Relaxed crystal structures

Ni23B6 (Fm-3m), relaxed in r2SCAN:
{"group": "Fm-3m", "cell": {"a": 10.337}, "sites": [["Ni", "4a", 0, 0, 0], ["Ni", "8c", 0.25, 0.25, 0.25], ["Ni", "32f", 0.3816, 0.3816, 0.3816], ["Ni", "48h", 0, 0.1692, 0.1692], ["B", "24e", 0.2736, 0, 0]]}

Ni15Ir8B6 (Fm-3m), relaxed in r2SCAN:
{"group": "Fm-3m", "cell": {"a": 10.806}, "sites": [["Ni", "4a", 0, 0, 0], ["Ni", "8c", 0.25, 0.25, 0.25], ["Ir", "32f", 0.3757, 0.3757, 0.3757], ["Ni", "48h", 0, 0.1648, 0.1648], ["B", "24e", 0.2718, 0, 0]]}

Ni13Ir8Si2B6 (Fm-3m), relaxed in r2SCAN:
{"group": "Fm-3m", "cell": {"a": 10.794}, "sites": [["Ni", "4a", 0, 0, 0], ["Si", "8c", 0.25, 0.25, 0.25], ["Ir", "32f", 0.3745, 0.3745, 0.3745], ["Ni", "48h", 0, 0.1649, 0.1649], ["B", "24e", 0.2703, 0, 0]]}

Ni13Ir8B8 (Fm-3m), relaxed in r2SCAN:
{"group": "Fm-3m", "cell": {"a": 10.65}, "sites": [["Ni", "4a", 0, 0, 0], ["B", "8c", 0.25, 0.25, 0.25], ["Ir", "32f", 0.3676, 0.3676, 0.3676], ["Ni", "48h", 0, 0.1639, 0.1639], ["B", "24e", 0.2757, 0, 0]]}

Ni13Ir8Al2B6 (Fm-3m), relaxed in r2SCAN:
{"group": "Fm-3m", "cell": {"a": 10.838}, "sites": [["Ni", "4a", 0, 0, 0], ["Al", "8c", 0.25, 0.25, 0.25], ["Ir", "32f", 0.3774, 0.3774, 0.3774], ["Ni", "48h", 0, 0.1654, 0.1654], ["B", "24e", 0.2696, 0, 0]]}

Ni13Pt8Si2B6 (Fm-3m), relaxed in r2SCAN:
{"group": "Fm-3m", "cell": {"a": 10.881}, "sites": [["Ni", "4a", 0, 0, 0], ["Si", "8c", 0.25, 0.25, 0.25], ["Pt", "32f", 0.3731, 0.3731, 0.3731], ["Ni", "48h", 0, 0.164, 0.164], ["B", "24e", 0.2596, 0, 0]]}

Re2FeNi12Ir8B6 (Fm-3m), relaxed in r2SCAN:
{"group": "Fm-3m", "cell": {"a": 10.905}, "sites": [["Fe", "4a", 0, 0, 0], ["Re", "8c", 0.25, 0.25, 0.25], ["Ir", "32f", 0.3772, 0.3772, 0.3772], ["Ni", "48h", 0, 0.1656, 0.1656], ["B", "24e", 0.2682, 0, 0]]}

Re2FeNi12Rh8B6 (Fm-3m), relaxed in r2SCAN:
{"group": "Fm-3m", "cell": {"a": 10.819}, "sites": [["Fe", "4a", 0, 0, 0], ["Re", "8c", 0.25, 0.25, 0.25], ["Rh", "32f", 0.3771, 0.3771, 0.3771], ["Ni", "48h", 0, 0.1656, 0.1656], ["B", "24e", 0.2663, 0, 0]]}
